Relaxed structures from a DFT study of these cases:
- an O vacancy with added N near the interface of amorphous Al2O3 on amorphous In3GaZn2O8
- an O vacancy near the interface of amorphous Al2O3 on amorphous In3GaZn2O8

They can include metastable forms and reference structures, such as a clean host or a free molecule. Learned potentials proposed many of the starting structures, and made any amorphous part.

A periodic cell (Al52Ga10In30NO157Zn20, charge +3, net moment 2 μB), relaxed in r2SCAN:
270
Lattice="11 0 0 0 11 0 0 0 26.1985" pbc="T T T"
O 0.341 10.127 0.214
In 8.246 3.517 0.35
O 7.53 9.473 0.272
O 5.545 7.143 0.549
In 2.535 3.786 0.582
Zn 6.86 0.222 0.786
Zn 3.561 0.398 0.775
O 9.288 5.177 0.93
Ga 5.733 5.273 1.002
O 5.994 3.227 1.134
In 3.499 7.49 1.079
In 9.402 9.161 1.088
O 1.36 7.793 1.176
O 3.861 5.233 1.398
In 0.124 6.095 1.4
Zn 0.035 2.564 1.568
O 9.181 2.273 1.709
O 3.295 9.717 1.722
O 3.317 2.099 1.921
Zn 1.361 9.757 1.942
O 1.056 4.068 2.268
O 5.822 0.175 2.445
O 9.467 7.528 2.421
O 0.868 0.893 2.483
Zn 8.505 5.75 2.613
O 8.879 10.554 2.595
O 6.577 5.649 2.694
In 5.35 2.193 2.775
O 3.995 7.303 3.141
Ga 10.375 0.21 3.414
Ga 2.326 1.595 3.435
Zn 4.107 5.219 3.371
Zn 8.883 2.816 3.508
In 4.33 9.512 3.534
O 0.597 6.599 3.642
O 0.273 9.541 3.648
O 7.192 2.033 3.926
O 9.477 4.582 3.983
Ga 10.235 7.822 4.121
O 6.224 8.964 4.077
In 7.289 10.759 4.083
O 4.702 3.568 4.228
Zn 2.353 7.184 4.233
O 3.386 0.324 4.296
In 0.668 4.515 4.308
In 6.475 6.942 4.439
O 10.075 1.564 4.581
O 2.675 5.356 4.804
O 1.778 2.63 4.872
O 8.588 7.218 5.039
O 3.032 8.706 5.247
Zn 1.291 9.572 5.335
In 6.324 2.912 5.6
O 6.902 5.011 5.593
O 8.683 10.274 5.722
O 6.183 0.512 5.815
O 10.892 8.235 5.934
Zn 4.188 0.5 6.033
In 8.98 5.124 6.002
In 3.207 3.892 6.079
O 5.427 7.109 6.247
O 0.099 4.914 6.323
In 9.237 1.166 6.438
Zn 1.29 1.609 6.504
O 4.524 2.35 6.624
O 8.149 3.005 6.763
In 8.894 8.482 6.841
O 1.547 10.692 6.859
Zn 0.425 6.663 7.045
In 3.933 8.168 7.104
Zn 5.965 5.552 7.21
O 10.765 1.7 7.638
O 2.131 2.96 7.71
O 9.393 6.545 7.673
O 4.446 10.223 7.659
In 6.555 10.821 7.717
O 4.237 4.786 7.876
O 1.849 7.833 7.941
O 7.356 8.968 8.228
Ga 1.063 9.583 8.213
O 8.332 0.716 8.342
In 4.028 2.725 8.661
In 7.726 2.812 8.844
O 10.296 9.334 8.829
O 6.822 4.91 8.916
O 5.864 1.613 8.986
In 0.394 3.061 9.029
O 4.652 7.624 9.083
Zn 8.675 5.618 9.195
O 9.469 3.873 9.643
In 4.113 10.491 9.707
In 4.793 5.535 9.795
O 2.036 9.816 9.829
Zn 2.24 7.674 9.907
In 9.337 0.121 10.026
In 6.51 8.169 9.963
O 3.239 1.324 10.051
Ga 10.054 8.142 10.297
O 1.779 3.812 10.397
O 8.432 7.207 10.395
O 10.843 1.437 10.481
O 4.642 3.543 10.643
O 0.447 7.043 10.624
Zn 1.526 0.579 10.737
O 5.943 10.063 10.738
O 7.933 1.709 10.846
O 3.044 6.271 10.943
Zn 5.977 2.025 10.974
Ga 3.03 2.934 11.514
O 5.91 6.592 11.491
O 9.788 9.595 11.492
O 3.809 8.72 11.57
In 1.216 5.377 11.722
In 9.317 2.872 11.794
Zn 7.832 6.277 12.07
N 3.708 9.777 12.215
O 2.147 1.514 12.376
O 10.87 3.95 12.436
O 7.973 4.464 12.547
Zn 5.682 10.556 12.641
O 5.297 1.433 12.671
In 4.222 6.225 12.686
O 3.099 4.37 12.843
O 8.364 7.808 13.247
Ga 9.803 9.056 13.264
O 10.034 1.416 13.368
Ga 0.864 1.456 13.657
O 0.482 8.352 13.728
In 2.342 9.335 13.81
O 0.854 5.685 13.934
O 3.508 7.546 14.037
Ga 5.835 2.212 14.211
O 5.621 4.059 14.216
Al 10.961 4.205 14.159
Al 7.576 4.246 14.251
O 7.64 2.455 14.5
O 6.21 10.242 14.493
Zn 3.653 4.151 14.628
O 1.305 10.941 14.611
In 7.119 8.374 14.745
O 0.994 2.919 14.778
O 9.325 9.905 14.845
Al 0.628 7.049 14.944
O 9.413 4.508 14.952
In 9.091 1.091 15.227
O 7.276 5.742 15.328
O 5.162 1.524 15.845
O 10.071 7.236 15.805
O 2.987 9.313 15.786
Al 3.586 7.574 15.932
O 3.978 5.729 15.968
Al 8.948 5.878 16.002
O 5.574 7.614 15.962
O 1.831 6.849 16.185
Al 6.037 10.974 16.153
Al 9.708 8.955 16.345
Al 1.778 10.499 16.347
O 2.995 3.483 16.354
Al 5.725 5.771 16.396
Al 1.163 2.618 16.579
O 7.691 0.37 16.698
O 10.343 2.053 16.682
O 8.017 8.484 16.693
Al 2.288 5.186 16.762
O 2.015 1.123 16.91
Al 4.517 2.768 17.017
O 0.603 4.312 17.043
O 0.23 9.685 16.965
O 5.719 4.09 17.191
O 5.427 9.801 17.327
Al 9.703 3.493 17.498
O 8.826 5.065 17.533
Al 6.462 8.225 17.542
O 7.981 2.793 17.862
O 3.808 7.726 17.881
O 6.568 6.344 17.965
Al 7.211 4.371 18.154
O 2.534 10.216 18.221
Al 7.818 1.12 18.33
Al 4.051 9.391 18.373
O 4.155 1.944 18.486
O 2.497 5.298 18.494
Al 0.784 9.583 18.724
Al 2.463 1.084 18.775
O 1.36 2.566 18.794
Al 2.687 6.951 19.015
O 6.396 0.516 19.184
Al 1.077 4.359 19.165
O 1.28 7.958 19.185
O 9.273 0.815 19.319
O 10.122 3.453 19.256
O 6.754 8.504 19.265
O 10.11 9.064 19.314
O 10.972 5.715 19.485
O 0.754 0.205 19.562
Al 10.817 1.815 19.572
Al 7.157 6.773 19.709
O 7.457 4.697 19.889
Al 5.005 1.47 20.012
Al 9.375 5.02 20.035
O 8.864 6.787 20.046
Al 10.611 7.407 19.953
O 4.48 9.333 20.147
Al 6.319 9.945 20.344
Al 9.418 10.326 20.296
O 3.281 0.825 20.446
O 3.406 6.768 20.595
O 1.808 4.298 20.918
O 5.882 6.352 20.871
O 5.854 2.788 20.958
O 7.916 10.196 21.099
O 0.387 1.904 21.288
Al 6.06 4.598 21.325
Al 4.806 7.727 21.349
O 5.501 0.314 21.425
Al 0.904 0.192 21.499
O 1.974 9.788 21.534
Al 3.71 10.385 21.547
O 9.754 4.669 21.727
Al 2.912 5.481 21.68
O 0.092 7.396 21.663
O 10.351 10.423 21.764
O 6.154 8.751 21.971
Al 1.338 3.079 22.114
O 4.327 4.541 22.206
Al 6.44 1.627 22.29
Al 1.641 8.155 22.413
O 8.117 2.183 22.639
Al 0.109 5.751 22.594
O 3.598 8.375 22.567
Al 7.531 9.535 22.694
O 7.13 4.795 22.808
O 1.893 6.334 22.826
Al 8.687 3.907 22.903
O 2.734 2.388 22.991
O 0.653 4.069 23.333
O 3.909 10.899 23.345
O 0.968 0.417 23.445
Al 4.109 3.362 23.505
O 8.964 8.882 23.511
Al 10.422 10.013 23.469
O 7.004 0.058 23.597
O 5.55 2.341 23.681
Al 2.593 0.87 23.909
O 5.008 6.499 23.933
O 0.706 8.808 23.881
O 10.031 5.893 24.003
Al 6.522 5.763 24.191
Al 4.119 7.942 24.192
Al 8.442 1.414 24.252
Al 5.363 10.81 24.365
O 9.247 3.37 24.539
Al 9.274 7.371 24.485
O 9.785 0.325 24.598
O 7.554 7.086 24.831
O 5.378 9.102 24.808
Al 10.933 4.08 24.928
O 3.989 3.402 25.28
O 2.801 8.078 25.336
Al 0.455 0.715 25.393
O 6.538 4.597 25.526
O 2.275 0.75 25.594
Al 5.657 2.6 25.583
Al 1.006 8.455 25.64
O 7.41 1.775 25.656
O 5.14 0.773 25.845
O 0.357 2.471 25.819
Al 6.545 8.204 25.802
O 10.25 7.82 25.876
O 1.032 5.049 25.957

A periodic cell (Al52Ga10In30NO157Zn20, charge +2, net moment 1 μB), relaxed in r2SCAN:
270
Lattice="11 0 0 0 11 0 0 0 26.1985" pbc="T T T"
O 0.32 10.072 0.22
O 7.536 9.482 0.251
In 8.234 3.524 0.396
In 2.554 3.785 0.619
O 5.545 7.167 0.602
Zn 6.902 0.236 0.798
Zn 3.578 0.362 0.768
O 9.224 5.189 1.01
Ga 5.733 5.285 1.03
O 5.978 3.214 1.142
In 3.481 7.478 1.101
In 9.391 9.121 1.077
O 1.33 7.747 1.168
O 3.856 5.242 1.411
In 0.081 6.061 1.406
Zn 0.046 2.504 1.599
O 9.19 2.254 1.715
O 3.266 9.696 1.732
O 3.287 2.076 1.893
Zn 1.334 9.713 1.959
O 1.041 4.042 2.27
O 5.823 0.138 2.432
O 9.439 7.517 2.424
O 0.851 0.852 2.518
O 8.845 10.532 2.581
Zn 8.451 5.755 2.698
In 5.322 2.152 2.773
O 6.518 5.651 2.751
O 3.96 7.298 3.17
Ga 10.337 0.165 3.438
Ga 2.313 1.598 3.435
Zn 4.124 5.216 3.4
Zn 8.88 2.766 3.529
O 0.566 6.577 3.643
O 0.234 9.5 3.64
In 4.289 9.507 3.552
O 7.164 2.015 3.909
O 9.44 4.543 4.015
Ga 10.182 7.79 4.138
In 7.268 10.741 4.113
O 4.68 3.539 4.204
O 6.154 8.97 4.194
O 3.462 0.389 4.259
In 0.644 4.505 4.313
Zn 2.32 7.177 4.27
In 6.412 6.942 4.532
O 10.018 1.501 4.614
O 2.665 5.346 4.814
O 1.755 2.628 4.865
O 8.531 7.184 5.033
O 2.964 8.755 5.232
Zn 1.197 9.546 5.361
In 6.305 2.922 5.583
O 6.839 5.031 5.644
O 8.689 10.205 5.701
O 6.231 0.55 5.875
O 10.831 8.184 5.929
Zn 4.219 0.58 6.001
In 8.947 5.054 6.038
In 3.14 3.92 6.145
O 0.097 4.901 6.316
O 5.255 7.057 6.318
In 9.154 1.085 6.491
Zn 1.19 1.626 6.485
O 4.519 2.422 6.628
O 8.086 2.983 6.776
In 8.826 8.443 6.899
O 1.252 10.7 6.869
Zn 0.384 6.638 7.041
In 3.891 8.311 7.123
Zn 5.879 5.516 7.262
O 10.64 1.955 7.511
O 9.314 6.467 7.646
O 4.289 10.385 7.606
O 2.091 2.926 7.712
In 6.447 10.809 7.806
O 1.807 7.837 7.893
O 4.171 4.777 8.001
O 7.136 8.861 8.143
Ga 0.855 9.524 8.193
O 8.292 0.646 8.41
In 3.952 2.579 8.668
O 10.12 9.133 8.739
In 7.715 2.768 8.868
O 6.781 4.852 8.935
O 5.821 1.559 9.024
In 0.323 3.05 9.055
Zn 8.627 5.615 9.219
O 4.469 8.246 9.281
O 9.428 3.895 9.673
In 3.78 10.273 9.733
Zn 2.194 7.635 9.841
O 3.042 1.19 9.94
In 4.841 5.313 9.909
O 1.705 9.737 9.86
In 6.513 8.246 10.075
In 8.921 0.044 10.328
Ga 10.078 8.117 10.323
O 10.594 1.388 10.441
O 1.721 3.829 10.392
O 8.448 7.19 10.411
O 0.451 6.963 10.611
Zn 1.29 0.566 10.683
O 4.546 3.364 10.67
O 7.817 1.871 10.901
O 3.126 6.323 10.875
O 7.065 10.083 10.935
Zn 5.871 1.905 11.008
O 5.968 6.46 11.371
Ga 2.913 2.937 11.534
O 9.986 9.562 11.528
In 9.337 2.907 11.784
In 1.266 5.398 11.78
N 3.858 9.603 11.888
Zn 7.928 6.266 12.081
O 4.938 8.852 12.161
O 2.066 1.481 12.301
O 10.901 3.95 12.468
O 8.034 4.484 12.618
In 4.281 6.504 12.597
Zn 6.218 10.486 12.62
O 5.355 1.22 12.715
O 3.115 4.443 12.776
O 8.459 7.773 13.271
Ga 9.929 9.015 13.284
O 10.026 1.382 13.351
Ga 0.85 1.431 13.647
In 2.52 9.428 13.607
O 0.616 8.377 13.729
O 0.874 5.676 13.979
O 3.359 7.475 14.047
Ga 5.875 2.114 14.197
O 5.665 3.958 14.216
Al 10.983 4.197 14.193
Al 7.583 4.198 14.291
O 7.677 2.405 14.513
Zn 3.735 4.247 14.547
O 1.373 10.924 14.543
O 6.393 10.27 14.562
O 1.016 2.889 14.761
In 7.218 8.381 14.755
Al 0.749 7.089 14.939
O 9.39 9.873 14.852
O 9.453 4.446 15.048
In 9.137 1.058 15.234
O 7.317 5.716 15.344
O 3.076 9.337 15.687
O 10.154 7.229 15.787
O 5.229 1.499 15.871
O 4.031 5.746 15.948
Al 3.611 7.596 15.908
O 5.627 7.628 15.933
Al 9.001 5.893 16.008
O 1.884 6.859 16.239
Al 6.129 10.976 16.192
O 3.048 3.494 16.292
Al 9.783 8.932 16.35
Al 1.849 10.489 16.255
Al 5.766 5.793 16.396
Al 1.221 2.607 16.555
O 7.783 0.354 16.744
O 10.397 2.033 16.685
Al 2.347 5.178 16.737
O 8.096 8.437 16.715
O 2.077 1.109 16.864
O 0.311 9.682 16.923
Al 4.565 2.784 16.975
O 0.653 4.306 17.012
O 5.76 4.109 17.185
O 5.496 9.796 17.342
Al 9.76 3.521 17.429
Al 6.517 8.225 17.54
O 8.878 5.104 17.562
O 8.033 2.822 17.836
O 3.857 7.733 17.865
O 6.594 6.362 17.968
Al 7.252 4.391 18.143
O 2.6 10.222 18.192
Al 7.878 1.156 18.335
Al 4.103 9.391 18.36
O 4.205 1.977 18.46
O 2.545 5.284 18.476
Al 2.526 1.09 18.725
Al 0.844 9.597 18.675
O 1.418 2.562 18.753
Al 2.715 6.948 18.977
Al 1.106 4.357 19.127
O 6.443 0.554 19.17
O 10.192 3.466 19.199
O 1.325 7.978 19.163
O 9.32 0.835 19.326
O 6.789 8.514 19.271
O 10.148 9.078 19.254
O 0.022 5.737 19.442
O 0.805 0.204 19.529
Al 10.871 1.821 19.527
Al 7.191 6.78 19.715
O 7.483 4.724 19.88
Al 10.652 7.424 19.912
Al 5.056 1.516 19.991
Al 9.418 5.029 19.969
O 8.906 6.8 20.024
O 4.512 9.354 20.143
Al 6.353 9.974 20.326
Al 9.451 10.322 20.262
O 3.326 0.863 20.412
O 3.422 6.775 20.571
O 1.823 4.298 20.903
O 5.909 6.378 20.883
O 5.892 2.822 20.964
O 7.951 10.204 21.081
O 0.427 1.898 21.253
Al 6.097 4.623 21.338
Al 4.814 7.753 21.331
O 5.543 0.355 21.402
Al 0.938 0.186 21.46
O 2.039 9.808 21.53
Al 3.76 10.454 21.504
O 9.812 4.639 21.647
O 0.124 7.423 21.625
Al 2.92 5.49 21.661
O 10.394 10.401 21.724
O 6.153 8.785 21.976
Al 1.341 3.086 22.097
O 4.337 4.561 22.208
Al 6.485 1.669 22.31
Al 1.668 8.156 22.397
Al 0.086 5.76 22.544
O 3.599 8.307 22.582
O 8.146 2.275 22.685
Al 7.536 9.573 22.68
O 7.156 4.844 22.828
O 1.868 6.308 22.811
O 2.731 2.401 23.004
Al 8.777 4.06 22.967
O 0.619 4.05 23.331
O 3.942 10.91 23.306
O 0.979 0.411 23.418
Al 10.434 10.015 23.434
Al 4.111 3.384 23.512
O 8.964 8.908 23.49
O 7.004 0.086 23.576
O 5.557 2.374 23.687
O 9.819 5.888 23.805
Al 2.607 0.851 23.883
O 0.714 8.805 23.866
O 4.98 6.457 24.031
Al 6.521 5.77 24.222
Al 4.109 7.917 24.212
Al 8.508 1.495 24.269
Al 9.227 7.382 24.435
Al 5.377 10.809 24.355
O 9.807 0.328 24.579
O 9.304 3.356 24.597
O 7.523 7.12 24.838
O 5.352 9.104 24.819
Al 0.026 3.882 24.959
O 3.983 3.398 25.292
O 2.784 8.047 25.349
Al 0.487 0.623 25.387
O 2.302 0.621 25.56
Al 5.658 2.594 25.588
O 6.559 4.613 25.562
Al 0.991 8.412 25.629
O 7.427 1.787 25.661
O 5.152 0.771 25.837
O 10.238 7.762 25.827
Al 6.52 8.219 25.82
O 0.43 2.36 25.851
O 0.987 4.981 25.959

A periodic cell (Al52Ga10In30NO157Zn20, charge +1, net moment 2 μB), relaxed in r2SCAN:
270
Lattice="11 0 0 0 11 0 0 0 26.1985" pbc="T T T"
O 7.532 9.49 0.245
O 0.32 10.077 0.208
In 8.216 3.54 0.402
In 2.549 3.772 0.641
O 5.522 7.172 0.584
Zn 6.922 0.254 0.806
Zn 3.582 0.368 0.777
O 9.227 5.205 0.976
Ga 5.719 5.291 1.026
O 5.969 3.216 1.142
In 3.463 7.486 1.1
In 9.391 9.13 1.076
O 1.316 7.752 1.155
O 3.847 5.243 1.412
In 0.092 6.047 1.42
Zn 0.041 2.461 1.627
O 9.174 2.271 1.705
O 3.268 9.698 1.734
O 3.289 2.068 1.912
Zn 1.334 9.734 1.956
O 1.033 4.019 2.27
O 5.84 0.156 2.424
O 9.453 7.518 2.408
O 0.864 0.825 2.546
O 8.86 10.553 2.562
O 6.533 5.66 2.721
Zn 8.464 5.761 2.68
In 5.326 2.161 2.793
O 3.955 7.298 3.161
Zn 4.124 5.227 3.406
Ga 10.33 0.138 3.494
Ga 2.332 1.568 3.467
Zn 8.87 2.79 3.521
O 0.58 6.558 3.621
O 0.251 9.484 3.638
In 4.294 9.498 3.561
O 7.168 2.018 3.929
O 9.453 4.564 3.996
Ga 10.209 7.782 4.117
In 7.274 10.75 4.119
O 4.702 3.563 4.214
O 6.179 8.97 4.154
O 3.53 0.396 4.283
In 0.654 4.483 4.322
Zn 2.325 7.168 4.284
In 6.428 6.94 4.514
O 10.064 1.567 4.579
O 2.659 5.334 4.809
O 1.779 2.616 4.884
O 8.551 7.192 5.013
O 2.972 8.749 5.232
Zn 1.204 9.536 5.378
In 6.323 2.92 5.617
O 6.864 5.036 5.627
O 8.844 10.238 5.569
O 6.322 0.528 5.946
O 10.86 8.163 5.908
In 8.966 5.087 6.029
Zn 4.294 0.52 6.054
In 3.178 3.911 6.139
O 0.104 4.898 6.323
O 5.246 7.044 6.259
In 9.184 1.129 6.437
Zn 1.23 1.621 6.521
O 4.527 2.387 6.617
O 8.154 3.027 6.742
In 8.874 8.486 6.824
O 1.331 10.698 6.87
Zn 0.404 6.637 7.072
In 3.896 8.28 7.128
Zn 5.914 5.552 7.252
O 10.672 1.905 7.563
O 9.374 6.523 7.65
O 2.132 2.92 7.738
O 4.362 10.324 7.674
O 1.797 7.841 7.917
In 6.476 10.836 7.942
O 4.198 4.777 7.962
O 7.228 8.866 8.07
Ga 0.971 9.567 8.242
O 8.358 0.665 8.349
In 4.015 2.627 8.684
In 7.786 2.833 8.833
O 10.197 9.283 8.811
O 5.947 1.743 8.946
O 6.818 4.937 8.916
In 0.392 3.099 9.05
Zn 8.664 5.647 9.203
O 4.475 7.982 9.219
O 9.468 3.911 9.683
In 4.798 5.444 9.87
Zn 2.219 7.669 9.883
In 6.524 8.165 9.936
O 1.864 9.76 9.881
In 4.037 10.189 9.863
O 3.32 1.159 10.008
In 9.302 0.122 10.097
Ga 10.072 8.135 10.32
O 10.854 1.444 10.44
O 1.798 3.846 10.412
O 8.447 7.214 10.409
O 6.195 10.187 10.502
O 0.446 7.003 10.631
Zn 1.559 0.619 10.667
O 4.627 3.462 10.668
O 7.957 1.717 10.861
Zn 5.963 1.929 10.933
O 3.088 6.355 10.962
O 5.954 6.494 11.404
O 9.816 9.586 11.514
Ga 3.03 2.99 11.563
In 9.327 2.903 11.8
In 1.272 5.408 11.791
N 3.789 9.49 12.007
Zn 7.864 6.262 12.069
O 2.176 1.531 12.344
O 4.874 8.789 12.412
O 10.89 3.966 12.458
Zn 5.971 10.506 12.506
O 8.017 4.47 12.617
O 5.37 1.32 12.656
In 4.281 6.476 12.672
O 3.128 4.452 12.824
O 10.053 1.413 13.341
O 8.399 7.78 13.266
Ga 9.85 9.025 13.275
Ga 0.883 1.455 13.614
In 2.417 9.368 13.635
O 0.522 8.364 13.736
O 0.849 5.667 14.002
O 3.213 7.398 14.095
Ga 5.872 2.123 14.189
Al 10.958 4.194 14.186
O 5.656 3.967 14.261
Al 7.568 4.202 14.298
O 7.674 2.409 14.51
O 6.349 10.322 14.5
O 1.333 10.934 14.541
Zn 3.717 4.236 14.586
In 7.117 8.409 14.705
O 0.999 2.897 14.766
O 9.36 9.901 14.843
Al 0.724 7.08 14.952
O 9.435 4.449 15.059
In 9.138 1.063 15.211
O 7.293 5.71 15.357
O 3.016 9.323 15.708
O 10.123 7.234 15.799
O 5.206 1.509 15.861
Al 3.55 7.58 15.922
O 5.575 7.621 15.919
O 3.991 5.737 15.991
Al 8.97 5.903 16.011
Al 1.802 10.496 16.249
Al 6.109 10.984 16.158
O 3.019 3.483 16.318
O 1.826 6.848 16.29
Al 9.737 8.941 16.325
Al 5.736 5.786 16.395
Al 1.196 2.603 16.55
O 7.758 0.361 16.725
O 10.377 2.033 16.687
O 8.042 8.453 16.668
Al 2.315 5.169 16.759
O 2.045 1.107 16.874
O 0.266 9.691 16.925
Al 4.546 2.778 16.981
O 0.627 4.294 17.037
O 5.733 4.107 17.203
O 5.464 9.805 17.315
Al 9.745 3.527 17.424
Al 6.483 8.23 17.515
O 8.858 5.109 17.569
O 8.016 2.824 17.83
O 3.829 7.737 17.873
O 6.571 6.37 17.958
Al 7.233 4.39 18.139
O 2.569 10.226 18.207
Al 7.858 1.155 18.317
Al 4.077 9.399 18.347
O 4.184 1.966 18.462
O 2.52 5.28 18.497
Al 2.501 1.089 18.732
Al 0.812 9.6 18.674
O 1.398 2.559 18.776
Al 2.683 6.951 18.978
Al 1.076 4.354 19.134
O 6.425 0.555 19.163
O 10.168 3.468 19.201
O 1.295 7.982 19.167
O 6.765 8.524 19.249
O 9.294 0.841 19.322
O 10.12 9.081 19.263
O 10.995 5.741 19.442
O 0.771 0.203 19.54
Al 10.846 1.825 19.534
Al 7.165 6.79 19.699
O 7.461 4.725 19.876
Al 10.625 7.428 19.913
Al 5.038 1.515 19.994
Al 9.392 5.032 19.964
O 8.878 6.804 20.022
O 4.493 9.361 20.134
Al 6.333 9.978 20.313
Al 9.434 10.333 20.264
O 3.301 0.868 20.422
O 3.392 6.783 20.575
O 1.791 4.307 20.916
O 5.883 6.38 20.867
O 5.876 2.822 20.964
O 7.931 10.206 21.073
O 0.401 1.903 21.262
Al 6.081 4.627 21.331
Al 4.792 7.757 21.322
O 5.526 0.356 21.396
Al 0.919 0.192 21.467
O 2.017 9.81 21.529
Al 3.74 10.452 21.505
O 9.797 4.642 21.639
O 0.102 7.426 21.625
Al 2.899 5.495 21.663
O 10.371 10.413 21.731
O 6.137 8.783 21.962
Al 1.316 3.091 22.107
O 4.318 4.564 22.203
Al 6.475 1.669 22.314
Al 1.649 8.162 22.394
Al 0.066 5.763 22.541
O 3.584 8.321 22.576
O 8.132 2.293 22.689
Al 7.512 9.58 22.672
O 7.137 4.857 22.822
O 1.847 6.316 22.815
O 2.713 2.415 23.01
Al 8.768 4.092 22.975
O 0.594 4.057 23.342
O 3.929 10.918 23.304
O 0.973 0.42 23.422
Al 10.409 10.017 23.437
Al 4.097 3.393 23.515
O 8.938 8.913 23.483
O 6.979 0.091 23.561
O 5.541 2.381 23.684
O 9.774 5.892 23.783
Al 2.601 0.863 23.887
O 0.697 8.813 23.859
O 4.958 6.462 24.009
Al 6.498 5.78 24.218
Al 4.096 7.927 24.207
Al 8.519 1.532 24.273
Al 9.201 7.388 24.431
Al 5.364 10.817 24.355
O 9.796 0.337 24.575
O 9.297 3.362 24.599
O 7.499 7.128 24.834
O 5.342 9.11 24.81
Al 0.022 3.873 24.978
O 3.97 3.4 25.295
O 2.771 8.057 25.339
Al 0.485 0.622 25.383
O 2.302 0.632 25.563
Al 5.647 2.596 25.59
O 6.54 4.619 25.554
Al 0.976 8.417 25.623
O 7.42 1.797 25.653
O 5.145 0.777 25.833
O 10.222 7.778 25.806
Al 6.507 8.232 25.823
O 0.414 2.35 25.863
O 0.99 4.975 25.962
